Relaxed structures: amorphous Zn67In20Ga13 oxide

A learned potential made each cell by melting and quenching, and DFT then relaxed it at 0 K.

A cell of the glass, with its volume free (Ga6In10O56Zn32), relaxed in r2SCAN+rVV10:
104
Lattice="10.9413 0 0 0 10.9413 0 0 0 10.9413" pbc="T T T"
O 6.677 7.559 0.01
O 1.192 5.666 0.18
Zn 9.918 1.801 0.264
Zn 4.163 3.367 0.285
O 5.83 4.316 0.396
O 7.979 1.76 0.495
O 0.617 8.853 0.553
Zn 7.712 3.715 0.697
O 3.809 6.657 0.679
O 2.347 2.958 0.915
O 2.946 10.713 0.95
Ga 4.767 0.041 0.991
Zn 10.435 5.012 1.132
Zn 5.566 6.126 1.06
O 9.494 6.735 1.38
Ga 6.644 8.504 1.673
Zn 9.932 8.584 1.697
Zn 7.49 0.421 1.831
In 2.479 5.81 1.986
O 8.171 9.479 1.964
In 1.994 9.284 2.089
O 10.819 1.822 2.213
O 5.048 9.253 2.163
O 8.708 4.246 2.266
O 5.652 0.964 2.401
Ga 1.407 2.821 2.529
O 6.559 6.751 2.634
O 0.845 4.612 2.653
Zn 8.381 6.108 2.852
Zn 10.401 0.17 3.035
O 2.034 7.461 3.098
Zn 9.309 2.765 3.25
O 0.033 9.396 3.218
O 8.628 0.922 3.473
O 3.915 5.073 3.629
In 4.959 10.541 3.833
O 2.91 10.066 3.928
O 2.289 2.402 4.082
Zn 10.892 5.263 4.245
Zn 5.789 5.742 4.187
In 4.291 3.07 4.442
O 9.491 6.555 4.368
Zn 2.555 8.296 4.746
O 10.468 3.309 4.772
O 6.145 3.895 4.907
Zn 10.424 8.272 4.919
Ga 8.069 0.066 5
Zn 2.562 0.508 5.248
O 4.508 1.175 5.202
O 6.413 10.159 5.257
Zn 3.062 5.597 5.399
O 6.662 6.739 5.64
O 8.995 9.514 5.57
O 1.199 5.349 5.694
O 3.71 7.296 6.017
Zn 7.233 8.555 5.961
O 1.102 8.763 5.981
Zn 9.311 2.937 6.15
Zn 8.508 6.098 6.07
O 8.066 1.494 6.186
In 1.243 3.19 6.157
O 1.087 1.074 6.405
O 3.301 3.765 6.382
Zn 5.26 0.354 6.882
In 6.663 3.333 6.868
Zn 0.265 10.259 6.925
O 8.46 4.418 6.997
O 9.927 7.134 6.953
O 3.551 10.392 6.99
Zn 5.334 6.726 7.115
Zn 0.511 6.032 7.411
In 2.728 8.515 7.595
Zn 8.417 0.593 7.937
O 5.272 2.184 7.939
O 5.465 4.891 7.864
O 7.384 8.063 7.919
O 0.244 4.078 7.981
Zn 2.347 0.575 8.08
Ga 3.892 3.429 8.141
Ga 9.208 8.375 8.088
O 9.717 10.19 8.217
O 6.579 10.753 8.24
O 1.778 6.904 8.646
O 1.478 9.872 8.604
O 7.985 2.368 8.704
O 4.531 7.759 8.671
O 2.47 2.268 8.859
Zn 9.292 3.913 8.906
In 6.128 8.952 9.353
Zn 6.306 4.991 9.513
O 3.432 4.487 9.624
In 6.443 1.352 9.779
Zn 3.398 6.452 9.752
O 9.798 7.928 9.759
In 1.335 3.874 9.873
Zn 0.08 9.989 9.95
O 8.1 5.022 10.064
Zn 0.661 7.309 10.266
O 0.36 0.869 10.394
Zn 8.499 6.82 10.639
O 4.609 1.562 10.724
O 10.341 3.627 10.658
Zn 2.216 1.177 10.803
O 6.219 10.361 10.898

A cell of the glass, with its volume free (Ga7In9O56Zn32), relaxed in r2SCAN+rVV10:
104
Lattice="10.8308 0 0 0 10.8308 0 0 0 10.8308" pbc="T T T"
Zn 5.214 6.425 0.043
O 1.123 3.641 0.134
Zn 8.397 6.527 0.058
O 3.184 1.708 0.218
O 5.986 1.853 0.22
O 9.525 4.916 0.169
O 4.122 9.867 0.677
Zn 0.113 6.132 0.831
In 2.694 8.071 0.939
In 10.48 9.607 0.852
Zn 2.696 4.456 0.975
In 8.934 3.22 1.137
O 0.806 0.675 1.199
Zn 5.261 3.366 1.171
O 6.899 6.337 1.162
O 7.048 9.759 1.289
O 9.737 7.58 1.47
O 4.429 7.227 1.707
Zn 6.432 0.799 1.751
O 1.769 6.11 1.762
Zn 5.456 8.858 1.895
In 2.973 0.422 1.958
O 7.071 3.666 2.19
O 3.957 4.104 2.498
O 2.212 9.333 2.636
O 9.956 10.205 2.689
O 4.778 1.181 2.835
Ga 7.203 5.473 2.751
O 9.759 2.728 2.901
Zn 0.091 1.246 3.011
Zn 8.099 9.823 2.983
Zn 4.322 5.925 3.139
O 7.449 0.767 3.443
O 8.958 5.512 3.371
Ga 9.457 7.292 3.356
O 2.069 1.661 3.49
Zn 1.453 6.002 3.752
Zn 0.591 9.563 3.823
Zn 7.492 2.665 3.903
O 5.28 9.119 3.88
O 6.046 5.997 4.129
O 8.121 8.288 4.104
Zn 3.422 8.702 4.147
In 3.954 2.749 4.185
O 0.257 7.618 4.197
Zn 9.981 4.036 4.332
Zn 5.609 0.148 4.447
O 3.146 6.77 4.468
Zn 6.427 7.832 4.927
O 5.958 3.155 5.011
O 0.728 4.762 5.03
O 10.601 0.195 5.05
Zn 2.075 0.662 5.11
Zn 8.747 0.679 5.289
O 8.826 2.823 5.409
O 2.172 9.576 5.353
O 4.18 1.019 5.587
O 3.451 3.958 5.858
Zn 6.247 4.826 5.865
O 6.93 0.406 5.978
Zn 3.593 5.857 6.111
In 1.005 8.111 6.193
Zn 1.581 3.71 6.419
O 7.678 5.899 6.519
Zn 5.844 2 6.647
O 1.602 1.757 6.701
O 5.888 8.357 6.825
Zn 0.171 0.474 7.024
O 10.41 7.05 7.151
Zn 3.27 1.018 7.339
Ga 8.761 2.785 7.25
O 2.628 7.247 7.281
Zn 6.612 10.062 7.373
O 5.083 5.603 7.476
Ga 9.198 5.761 7.467
O 9.218 1.021 7.571
O 0.373 9.391 7.818
O 7.068 2.986 7.93
O 9.919 4.114 7.88
Zn 6.719 6.837 7.983
O 2.112 4.549 8.332
In 4.301 8.245 8.31
O 4.563 2.039 8.351
O 3.518 10.204 8.496
In 4.187 4.045 8.593
Ga 2.03 6.333 8.826
Ga 10.194 8.04 8.827
O 8.587 6.879 8.977
O 6.523 10.722 9.147
O 0.758 0.92 9.247
Zn 1.696 10.033 9.153
Zn 9.656 0.503 9.399
Zn 7.157 1.863 9.491
Zn 0.051 4.37 9.532
O 0.389 6.524 9.636
O 5.995 7.794 9.594
O 3.337 7.12 9.876
O 9.267 9.414 9.902
In 4.609 0.53 10.024
Zn 7.239 9.236 10.252
O 8.829 1.828 10.497
O 4.434 4.596 10.621
O 1.201 8.879 10.587
Ga 1.373 1.844 10.705

A cell of the glass, with its volume free (Ga6In10O56Zn32), relaxed in r2SCAN+rVV10:
104
Lattice="10.9032 0 0 0 10.9032 0 0 0 10.9032" pbc="T T T"
O 8.165 10.727 0.109
In 8.369 6.508 0.249
O 2.57 1.74 0.403
O 9.989 7.848 0.384
O 5.68 0.743 0.625
Zn 6.301 9.759 0.609
Ga 2.696 3.583 0.846
O 10.125 5.306 0.815
O 0.184 10.315 0.809
O 4.48 3.954 0.965
In 7.742 1.531 1.223
Zn 10.611 3.423 1.217
O 7.457 8.261 1.282
Ga 3.429 8.844 1.312
In 9.238 9.493 1.469
Zn 4.996 2.241 1.699
O 2.647 7.198 1.698
Zn 10.773 6.779 1.951
Ga 2.32 1.082 2.116
O 7.587 5.791 2.05
O 5.114 8.849 2.147
O 1.438 3.572 2.187
O 9.281 2.645 2.358
O 2.755 10.091 2.501
Ga 6.497 7.277 2.602
Zn 0.814 9.902 2.629
O 6.632 2.623 2.702
Zn 7.978 4.093 2.765
O 8.596 10.832 2.981
O 0.835 0.883 3.114
O 3.875 1.459 3.119
O 10.647 8.458 3.143
O 5.248 6.151 3.478
Zn 3.518 6.963 3.488
O 10.505 5.791 3.639
In 4.503 10.242 3.817
Zn 1.133 4.534 3.868
In 9.94 1.293 3.969
O 7.319 7.805 4.246
Zn 6.538 1.735 4.393
Zn 8.731 6.372 4.4
Zn 7.845 9.687 4.423
Zn 5.686 4.627 4.551
O 2.128 6.21 4.562
O 7.715 4.705 4.703
In 0.49 7.492 4.842
O 4.189 8.383 4.845
O 6.24 10.786 4.854
Zn 3.478 2.079 4.971
O 8.325 1.956 5.227
O 2.24 3.499 5.211
O 5.295 2.885 5.422
Zn 5.731 7.27 5.518
O 3.67 0.226 5.721
O 0.126 1.052 5.78
Ga 8.616 3.642 5.935
Zn 3.034 5.167 5.97
O 9.731 6.982 6.031
O 8.922 9.923 6.036
O 10.391 3.941 6.1
Zn 3.048 9.301 6.173
O 4.922 5.52 6.315
O 1.214 8.793 6.311
Zn 0.961 2.644 6.473
Zn 8.203 0.73 6.725
Zn 5.231 0.329 6.846
Zn 10.753 5.604 7.01
In 10.863 10.338 7.038
Zn 8.726 8.256 7.146
Zn 5.584 3.754 7.178
O 6.981 7.289 7.206
O 7.612 3.806 7.511
O 1.775 5.484 7.473
O 3.828 8.504 7.822
O 6.743 0.498 7.999
Zn 7.821 5.664 8.033
Zn 2.463 7.151 8.163
O 9.319 1.304 8.283
O 1.757 2.632 8.261
O 9.609 5.87 8.607
O 9.676 9.25 8.572
O 4.211 0.488 8.722
Zn 2.984 4.178 8.685
In 5.542 7.209 8.729
O 1.056 10.836 8.833
O 4.794 3.325 8.857
Zn 0.138 1.716 9.128
Zn 8.547 2.929 9.147
Zn 8.374 10.638 9.134
O 3.955 6.09 9.328
Ga 4.099 9.668 9.281
Zn 2.568 1.202 9.361
Zn 5.749 1.511 9.587
O 1.255 7.191 9.688
O 6.87 5.854 9.827
In 0.168 5.262 9.864
O 5.691 8.945 9.853
O 10.305 3.169 10.143
In 0.477 9.108 10.057
Zn 5.705 4.305 10.374
O 2.059 4.643 10.419
O 7.149 2.807 10.46
O 2.849 9.333 10.568
Zn 2.808 6.47 10.837

A cell of the glass, with its volume free (Ga5In9O52Zn31), relaxed in r2SCAN+rVV10:
97
Lattice="10.6393 0 0 0 10.6393 0 0 0 10.6393" pbc="T T T"
Zn 10.012 5.251 0.115
O 5.952 3.752 0.264
Zn 4.574 8.463 0.448
O 1.542 1.372 0.472
O 8.812 6.669 0.541
Zn 8.228 8.663 0.501
In 7.017 5.602 0.679
In 7.621 2.562 0.803
O 9.241 1.249 1.032
O 0.251 3.838 1.034
O 2.929 4.377 0.965
Zn 5.808 0.058 1.052
O 3.916 10.352 1.129
Ga 2.077 6.022 1.188
O 3.557 7.064 1.25
O 6.399 8.748 1.256
Zn 0.153 10.567 1.31
Zn 1.991 2.781 1.621
Zn 4.697 4.08 1.722
O 9.483 9.137 1.883
O 8.147 4.195 2.162
O 6.653 1.26 2.308
Zn 9.741 7.255 2.268
O 5.721 5.659 2.4
O 0.747 6.257 2.42
Zn 2.561 9.888 2.369
Zn 8.548 0.678 2.821
In 10.123 3.919 3.038
O 4.225 2.825 3.142
Zn 4.34 6.96 3.113
Zn 7.113 8.367 3.127
O 0.949 10.587 3.127
O 1.426 3.058 3.413
O 8.284 6.817 3.519
O 2.891 8.407 3.522
Zn 7.175 5.078 3.638
Ga 5.515 1.649 3.746
O 9.551 2.011 3.906
Zn 1.529 7.059 4.02
O 8.149 9.839 4.041
Zn 10.15 9.607 4.186
O 5.589 8 4.371
Zn 0.832 1.439 4.468
In 2.946 3.744 4.612
O 3.119 5.886 4.57
O 5.151 0.163 4.757
O 6.662 2.685 4.761
O 10.263 4.978 4.844
Zn 4.036 9.259 4.795
O 0.147 7.938 5.052
Zn 8.419 2.28 5.425
In 9.147 6.627 5.475
O 6.963 5.161 5.589
In 6.901 9.881 5.716
O 0.334 0.038 5.819
Zn 6.08 6.906 5.905
O 1.706 2.583 6.035
Ga 5.913 3.678 6.122
O 4.155 3.263 6.205
Zn 0.462 4.085 6.423
Ga 3.123 6.588 6.385
O 7.708 7.925 6.378
O 3.097 8.532 6.413
Zn 1.182 9.07 6.417
O 8.105 0.71 6.629
O 9.463 3.089 6.894
Zn 10.098 1.168 7.066
O 1.738 5.583 7.063
O 4.75 6.267 7.107
Ga 2.828 2.557 7.597
O 9.257 6.066 7.645
O 6.003 9.794 7.593
Zn 4.134 9.746 7.827
O 6.42 3.373 7.88
In 8.245 4.307 8.101
Zn 0.419 6.462 8.12
O 0.691 8.356 8.142
Zn 7.793 7.445 8.291
O 3.508 0.988 8.438
In 7.559 0.2 8.585
O 1.214 3.135 8.641
Zn 5.205 5.117 8.564
O 9.728 0.751 8.912
O 3.873 3.742 8.852
O 6.814 5.988 9.215
Zn 5.221 2.414 9.331
O 8.4 9.004 9.278
Zn 10.331 9.564 9.282
O 3.683 8.806 9.435
Zn 2.255 4.376 9.674
Zn 1.987 8.015 9.665
O 8.86 3.716 9.969
Zn 2.745 0.151 10.145
O 6.469 1.123 10.106
In 10.541 2.292 10.123
O 1.249 6.124 10.065
O 1.131 9.476 10.624

A cell of the glass, with its volume free (Ga7In9O55Zn31), relaxed in r2SCAN+rVV10:
102
Lattice="10.8848 0 0 0 10.8848 0 0 0 10.8848" pbc="T T T"
O 7.556 9.825 0.043
In 2.694 5.284 0.057
O 0.053 9.942 0.07
Zn 5.157 2.587 0.212
O 9.852 4.159 0.174
O 4.88 0.679 0.405
Ga 7.653 6.124 0.369
O 9.271 7.047 0.454
O 6.387 7.432 0.644
Zn 1.465 8.349 0.684
O 0.811 1.666 0.793
O 4.363 4.271 0.769
O 3.434 7.141 1.236
Ga 0.101 3.252 1.366
O 2.39 9.935 1.434
O 1.283 4.665 1.531
O 7.416 4.904 1.661
Ga 6.988 8.889 1.657
Zn 0.677 0.03 1.814
Zn 8.221 1.961 1.806
O 6.256 2.543 1.937
Zn 9.657 7.336 2.422
O 0.682 7.677 2.352
Zn 3.638 8.787 2.367
O 5.441 9.487 2.39
In 5.552 0.679 2.531
In 5.464 4.461 2.523
O 9.719 2.97 2.736
O 8.423 8.715 2.713
Zn 1.066 5.852 3.02
Zn 8.587 4.594 3.148
O 7.682 0.663 3.197
O 9.978 5.851 3.637
O 5.625 6.241 3.622
O 0.016 10.439 3.563
Zn 0.879 8.708 3.936
Zn 8.917 10.177 3.918
O 4.255 0.816 4.102
O 1.395 2.532 4.084
Zn 3.945 6.904 4.248
O 2.902 8.596 4.212
O 2.346 5.753 4.429
O 4.634 3.805 4.458
Zn 10.584 3.286 4.56
Zn 7.875 1.872 4.739
Zn 2.675 3.783 4.66
O 7.654 3.839 4.707
Zn 0.833 0.862 4.801
Zn 3.634 10.199 4.997
Zn 4.854 2.135 5.372
O 9.787 1.545 5.461
In 6.098 5.312 5.476
Zn 9.929 6.335 5.549
O 10.848 8.129 5.692
O 8.306 9.838 5.74
O 6.545 1.353 6.072
O 10.412 4.411 6.114
O 1.911 10.747 6.087
O 4.547 6.607 6.237
O 8.06 6.138 6.308
Zn 2.668 5.967 6.408
Zn 1.607 8.929 6.433
Zn 8.472 4.223 6.554
O 2.254 4.12 6.701
O 4.465 9.81 6.774
In 6.575 10.155 6.787
Zn 9.611 9.216 6.915
O 6.039 4.128 7.2
Ga 9.703 1.565 7.273
O 4.315 1.958 7.379
O 2.282 7.563 7.519
Zn 3.23 0.324 7.575
Ga 6.259 2.272 7.783
O 8.316 2.718 7.843
Ga 0.67 4.119 7.774
In 4.502 7.928 7.891
Zn 7.95 6.987 8.033
O 6.596 8.391 8.031
O 0.208 2.345 8.203
Zn 3.261 3.251 8.184
O 9.673 0.027 8.365
O 10.549 5.456 8.528
Zn 0.636 7.136 8.462
O 9.677 8.051 8.456
O 6.555 0.466 8.575
Zn 5.712 4.932 8.936
O 2.304 0.332 9.211
O 2.098 4.071 9.351
O 4.451 6.281 9.413
O 7.577 5.566 9.484
Zn 8.138 0.484 9.64
O 6.234 3.087 9.577
In 0.405 0.9 9.775
In 8.358 3.521 9.831
O 4.335 9.028 9.866
Zn 5.788 10.289 10.022
O 1.299 6.916 10.323
In 9.343 8.877 10.321
Zn 10.65 5.749 10.518
Ga 4.683 7.471 10.833
Zn 3.216 10.678 10.765
O 8.804 1.718 10.851

A cell of the glass, with its volume free (Ga6In10O56Zn32), relaxed in r2SCAN+rVV10:
104
Lattice="11.0134 0 0 0 11.0134 0 0 0 11.0134" pbc="T T T"
O 10.746 2.414 0.046
O 7.625 3.172 0.076
In 3.364 4.998 0.334
Zn 3.34 8.224 0.899
Zn 8.708 10.657 0.923
O 5.58 0.96 0.958
O 10.764 10.579 1.067
In 0.082 4.188 1.264
O 1.471 8.325 1.272
O 6.63 5.811 1.45
O 9.696 7.363 1.582
O 7.58 9.318 1.589
In 5.621 9.954 1.577
Zn 10.675 1.405 1.678
O 8.735 1.203 2.131
Zn 8.414 6.008 2.166
Ga 7.9 2.883 2.264
O 9.176 4.237 2.31
O 3.75 5.264 2.316
Ga 0.882 9.726 2.281
O 4.467 8.437 2.403
Zn 4.651 1.777 2.528
Zn 0.46 7.07 2.451
O 6.091 3.201 2.73
Ga 5.506 5.063 2.689
O 0.933 5.322 2.785
O 0.375 2.638 2.932
In 8.836 8.705 3.11
O 1.961 10.639 3.433
O 4.931 10.988 3.387
O 3.25 2.58 3.563
Zn 2.513 4.44 3.598
O 10.919 8.78 3.586
Zn 3.665 9.474 3.801
Zn 9.07 0.917 4.134
Zn 10.078 3.615 4.133
O 8.324 6.928 4.054
O 8.225 2.658 4.247
In 1.62 1.516 4.291
O 5.792 5.258 4.471
O 8.257 10.234 4.461
Zn 6.321 10.765 4.654
In 6.41 3.32 5.018
Zn 6.62 6.934 5.006
O 10.67 1.338 5.169
Zn 1.035 9.019 5.204
O 2.942 8.469 5.273
O 6.086 8.929 5.424
O 2.242 4.694 5.509
Zn 9.712 6.519 5.471
O 9.887 4.661 5.653
O 5.996 1.341 5.796
Zn 2.201 6.525 6.097
O 0.41 7.291 6.054
Zn 7.87 9.334 6.248
O 2.386 1.581 6.358
Zn 4.28 1.146 6.514
O 6.062 6.657 6.834
In 4.555 8.417 6.757
O 0.391 10.004 6.798
Ga 2.313 3.494 6.888
O 8.778 7.754 6.888
O 6.834 3.7 7.008
In 10.112 0.772 7.069
Zn 8.79 4.103 7.061
O 8.231 10.858 7.383
Zn 7.104 1.672 7.541
O 4.057 3.552 7.537
O 4.055 10.405 7.502
Zn 5.353 5.001 7.614
O 3.35 6.968 7.621
In 10.666 8.201 7.816
In 1.986 10.937 7.939
O 8.985 2.38 8.042
Ga 7.456 6.847 8.111
O 1.01 3.513 8.176
O 8.757 5.535 8.429
O 6.787 8.473 8.831
O 0.131 0.677 8.958
O 5.791 1.342 9.026
Zn 8.036 9.872 9.131
Zn 4.24 2.658 9.23
Zn 0.5 5.008 9.235
O 0.569 6.907 9.195
Zn 2.406 7.585 9.187
O 6.154 5.88 9.336
O 2.925 1.219 9.429
O 1.863 9.426 9.373
Zn 4.435 10.807 9.493
O 9.748 8.928 9.645
Zn 9.553 1.718 9.765
Zn 1.331 2.335 9.807
Zn 8.658 4.402 9.946
Zn 5.398 7.649 9.953
Zn 0.282 10.063 10.235
O 8.122 0.455 10.302
O 3.637 6.87 10.552
Ga 6.635 1.622 10.654
Zn 10.171 7.264 10.697
O 4.728 9.385 10.723
O 4.765 3.595 10.804
O 1.648 4.151 10.788
O 10.132 5.274 10.752
Zn 6.294 4.764 10.869
